Relaxed point defects in NbCoSi (P-62m)

Each is one defect in a periodic cell, named by the atoms that it adds and removes. Nearby atoms may have rearranged, and its site needn't be the most stable one. Unless it was free, the lattice is the bulk crystal's, which may come from another functional.

One Nb vacancy (Co24Nb23Si24), relaxed in r2SCAN:
71
Lattice="-6.1634 0 7.3196 -6.1634 0 -7.3196 0 -10.6598 0" pbc="T T T"
Nb -4.842 -8.424 -5.49
Nb -5.645 -5.33 -5.49
Nb -4.842 -2.236 -5.49
Si -6.135 0 -5.49
Co -6.925 -9.356 -3.665
Si -6.176 -7.108 -3.666
Co -7.756 -5.33 -3.655
Si -6.176 -3.552 -3.666
Co -6.925 -1.304 -3.665
Co -3.806 -6.648 -3.642
Co -3.806 -4.012 -3.642
Co -4.697 0 -3.604
Nb -4.83 -8.428 -1.908
Nb -1.807 -7.582 -1.879
Nb -1.807 -3.078 -1.879
Nb -4.83 -2.231 -1.908
Nb -8.761 0 -1.915
Nb -7.97 -7.582 -1.781
Si -9.248 -5.33 -1.843
Nb -5.665 -5.33 -1.85
Si -3.085 -5.33 -1.817
Nb -7.97 -3.078 -1.781
Si -6.165 0 -1.834
Nb -2.598 0 -1.744
Co -6.875 -9.346 -0.057
Co -6.875 -1.314 -0.057
Co -10.86 0 -0.056
Co -0.761 -9.356 0.005
Si -3.099 -8.859 0.009
Si -6.13 -7.112 -0.012
Si -0.012 -7.108 0.006
Co -9.969 -6.648 -0.018
Co -3.831 -6.636 0.019
Co -7.728 -5.33 0.003
Co -1.592 -5.33 -0.004
Co -9.969 -4.012 -0.018
Co -3.831 -4.024 0.019
Si -0.012 -3.552 0.006
Si -6.13 -3.548 -0.012
Si -3.099 -1.801 0.009
Co -0.761 -1.304 0.005
Si -9.18 -9.061 0.106
Si -9.18 -1.598 0.106
Co -4.699 0 0.084
Nb -4.936 -8.54 1.83
Nb -7.94 -7.6 1.83
Nb -1.796 -7.562 1.83
Si -9.228 -5.33 1.83
Nb -5.67 -5.33 1.83
Si -3.089 -5.33 1.83
Nb -7.94 -3.06 1.83
Nb -1.796 -3.097 1.83
Nb -4.936 -2.12 1.83
Si -6.606 0 1.83
Nb -2.563 0 1.83
Si -9.18 -9.061 3.554
Co -3.831 -6.636 3.641
Co -3.831 -4.024 3.641
Si -9.18 -1.598 3.554
Co -4.699 0 3.576
Co -6.875 -9.346 3.717
Si -3.099 -8.859 3.651
Si -6.13 -7.112 3.671
Co -7.728 -5.33 3.657
Si -6.13 -3.548 3.671
Si -3.099 -1.801 3.651
Co -6.875 -1.314 3.717
Nb -5.665 -5.33 5.51
Si -6.165 0 5.494
Nb -4.83 -8.428 5.568
Nb -4.83 -2.231 5.568

One Co vacancy (Co23Nb24Si24, net moment 1.5 μB), relaxed in r2SCAN:
71
Lattice="-6.1634 0 7.3196 -6.1634 0 -7.3196 0 -10.6598 0" pbc="T T T"
Nb -4.849 -8.378 -5.566
Si -6.153 -10.62 -5.496
Nb -5.714 -5.321 -5.454
Nb -4.877 -2.215 -5.486
Co -6.911 -9.363 -3.664
Si -3.115 -8.899 -3.664
Si -6.152 -7.127 -3.666
Co -3.832 -6.631 -3.721
Co -3.824 -4.027 -3.679
Si -6.158 -3.533 -3.656
Si -3.078 -1.776 -3.656
Co -6.913 -1.297 -3.664
Co -4.676 0.001 -3.655
Co -7.759 -5.322 -3.631
Nb -7.937 -7.586 -1.867
Nb -1.807 -7.568 -1.853
Nb -5.66 -5.33 -1.863
Nb -4.881 -8.423 -1.796
Si -3.087 -5.33 -1.848
Nb -7.967 -3.123 -1.834
Nb -1.785 -3.1 -1.82
Nb -4.873 -2.233 -1.817
Nb -8.755 -0.01 -1.827
Si -6.176 -0.004 -1.827
Nb -2.579 -0.001 -1.835
Si -9.292 -5.375 -1.74
Co -6.897 -9.364 0
Co -0.763 -9.353 0
Si -9.212 -8.873 0
Si -3.071 -8.889 0
Si -6.207 -7.065 0
Si -0.033 -7.076 0
Co -3.841 -6.626 0
Co -7.74 -5.308 0
Co -1.607 -5.318 0
Co -9.992 -3.997 0
Co -3.835 -4.03 0
Si -12.293 -3.571 0
Si -6.173 -3.584 0
Si -9.241 -1.792 0
Si -3.073 -1.771 0
Co -6.911 -1.316 0
Co -0.738 -1.299 0
Co -10.819 -0.007 0
Co -4.665 -0.002 0
Si -9.292 -5.375 1.74
Nb -4.881 -8.423 1.796
Si -3.087 -5.33 1.848
Nb -7.967 -3.123 1.834
Nb -1.785 -3.1 1.82
Nb -4.873 -2.233 1.817
Nb -8.755 -0.01 1.827
Si -6.176 -0.004 1.827
Nb -2.579 -0.001 1.835
Nb -7.937 -7.586 1.867
Nb -1.807 -7.568 1.853
Nb -5.66 -5.33 1.863
Co -7.759 -5.322 3.631
Co -6.911 -9.363 3.664
Si -3.115 -8.899 3.664
Si -6.152 -7.127 3.666
Co -3.832 -6.631 3.721
Co -3.824 -4.027 3.679
Si -6.158 -3.533 3.656
Si -3.078 -1.776 3.656
Co -6.913 -1.297 3.664
Co -4.676 0.001 3.655
Si -6.153 -10.62 5.496
Nb -5.714 -5.321 5.454
Nb -4.877 -2.215 5.486
Nb -4.849 -8.378 5.566

One Si vacancy (Co24Nb24Si23, net moment 1.2 μB), relaxed in r2SCAN:
71
Lattice="-6.1634 0 7.3196 -6.1634 0 -7.3196 0 -10.6598 0" pbc="T T T"
Nb -5.101 -8.819 -5.49
Nb -5.664 -5.33 -5.49
Nb -5.101 -1.841 -5.49
Si -9.189 -8.938 -3.677
Si -3.127 -8.865 -3.68
Si -6.126 -7.137 -3.668
Co -3.841 -6.647 -3.684
Co -3.841 -4.013 -3.684
Si -6.126 -3.523 -3.668
Si -3.127 -1.795 -3.68
Si -9.189 -1.722 -3.677
Co -6.88 -9.378 -3.61
Co -7.734 -5.33 -3.648
Co -6.88 -1.282 -3.61
Co -4.678 0 -3.616
Si -3.102 -5.33 -1.855
Nb -2.575 0 -1.901
Nb -4.842 -8.409 -1.769
Nb -7.946 -7.562 -1.827
Nb -1.783 -7.562 -1.833
Si -9.266 -5.33 -1.805
Nb -5.676 -5.33 -1.831
Nb -7.946 -3.098 -1.827
Nb -1.783 -3.098 -1.833
Nb -4.842 -2.251 -1.769
Nb -8.739 0 -1.759
Si -6.134 0 -1.797
Co -6.907 -9.36 -0.001
Co -0.717 -9.378 -0.05
Si -9.29 -8.865 0.021
Si -3.026 -8.938 0.017
Si -12.29 -7.137 0.009
Si -6.156 -7.101 0.021
Co -10.004 -6.647 0.024
Co -3.804 -6.636 -0.006
Co -7.753 -5.33 0
Co -1.571 -5.33 -0.012
Co -10.004 -4.013 0.024
Co -3.804 -4.024 -0.006
Si -6.156 -3.558 0.021
Si -12.29 -3.523 0.009
Si -9.29 -1.795 0.021
Si -3.026 -1.722 0.017
Co -6.907 -1.3 -0.001
Co -0.717 -1.282 -0.05
Co -10.842 0 -0.044
Co -4.619 0 0.032
Nb -4.826 -8.451 1.83
Nb -7.971 -7.572 1.83
Nb -1.774 -7.554 1.83
Si -9.245 -5.33 1.83
Nb -5.643 -5.33 1.83
Si -3.071 -5.33 1.83
Nb -7.971 -3.088 1.83
Nb -1.774 -3.105 1.83
Nb -4.826 -2.209 1.83
Nb -8.748 0 1.83
Si -6.169 0 1.83
Nb -2.07 0 1.83
Si -6.156 -7.101 3.638
Si -6.156 -3.558 3.638
Co -4.619 0 3.628
Co -6.907 -9.36 3.661
Co -3.804 -6.636 3.666
Co -7.753 -5.33 3.66
Co -3.804 -4.024 3.666
Co -6.907 -1.3 3.661
Nb -4.842 -8.409 5.429
Nb -4.842 -2.251 5.429
Nb -5.676 -5.33 5.491
Si -6.134 0 5.457
